Relaxed point defects in YZr10Hf2C8O8 (R-3m)

Each is one defect in a periodic cell, named by the atoms that it adds and removes. Nearby atoms may have rearranged, and its site needn't be the most stable one. Unless it was free, the lattice is the bulk crystal's, which may come from another functional.

One interstitial He atom (C24HeHf6O24Y3Zr30), relaxed in r2SCAN with the lattice free:
88
Lattice="-9.8369 -5.6787 0.0016 19.6758 -0.0033 -0.0041 -19.6755 -15.1435 10.8487" pbc="T T T"
Y -3.266 -5.693 0.03
Y 3.278 -5.668 0.029
Y 9.844 -5.682 0.027
He 14.763 -2.843 0.026
O -3.272 -7.451 1.568
O -9.833 -7.444 1.569
O 3.274 -7.433 1.574
O -4.793 -4.816 1.572
O -1.747 -4.801 1.564
O 1.754 -4.796 1.564
O 4.81 -4.8 1.563
O 8.317 -4.802 1.562
O 11.371 -4.801 1.562
O 0.005 -7.572 1.749
O -6.554 -7.572 1.75
O 6.567 -7.572 1.755
Hf 3.279 -9.466 2.711
Hf 0.004 -3.783 2.704
Hf 6.562 -3.784 2.702
Zr -13.112 -9.431 2.779
Zr -6.554 -9.428 2.777
Zr 0.004 -9.43 2.773
Zr -8.163 -6.643 2.777
Zr -4.945 -6.644 2.776
Zr -1.603 -6.644 2.778
Zr 1.613 -6.643 2.775
Zr 4.953 -6.643 2.777
Zr 8.172 -6.645 2.774
C -11.439 -8.538 4.029
C -8.226 -8.538 4.028
C -4.88 -8.541 4.028
C -1.667 -8.54 4.027
C 1.678 -8.54 4.026
C 4.89 -8.541 4.025
C -6.554 -5.642 4.031
C 0.004 -5.641 4.03
C 6.563 -5.644 4.029
C -13.11 -11.359 4.092
C -6.553 -11.358 4.09
C 0.007 -11.36 4.088
Zr -16.39 -13.251 5.455
Zr -13.111 -13.252 5.453
Zr -9.832 -13.252 5.454
Zr -6.552 -13.252 5.454
Zr -3.273 -13.253 5.453
Zr 0.006 -13.254 5.452
Zr -11.472 -10.411 5.454
Zr -8.193 -10.412 5.454
Zr -4.913 -10.413 5.453
Zr -1.633 -10.414 5.452
Zr 1.645 -10.414 5.452
Zr 4.925 -10.414 5.451
C -19.67 -15.144 6.82
C -13.11 -15.146 6.817
C -6.553 -15.145 6.816
C -16.389 -15.182 6.877
C -9.83 -15.184 6.875
C -3.272 -15.184 6.874
C -14.716 -12.285 6.881
C -11.504 -12.285 6.879
C -8.159 -12.285 6.879
C -4.946 -12.285 6.878
C -1.6 -12.288 6.878
C 1.613 -12.288 6.876
Zr -17.998 -14.18 8.132
Zr -14.779 -14.182 8.129
Zr -11.439 -14.182 8.131
Zr -8.223 -14.181 8.128
Zr -4.881 -14.182 8.13
Zr -1.663 -14.182 8.129
Zr -9.83 -11.396 8.133
Zr -3.272 -11.398 8.128
Zr 3.286 -11.395 8.127
Hf -22.943 -17.038 8.196
Hf -16.388 -17.041 8.204
Hf -9.83 -17.042 8.202
O -16.393 -13.254 9.15
O -9.831 -13.254 9.157
O -3.273 -13.254 9.156
O -21.197 -16.025 9.344
O -18.143 -16.023 9.344
O -14.636 -16.026 9.343
O -11.58 -16.029 9.342
O -8.079 -16.025 9.341
O -5.033 -16.01 9.333
O -13.1 -13.392 9.332
O -6.554 -13.374 9.338
O 0.007 -13.381 9.337
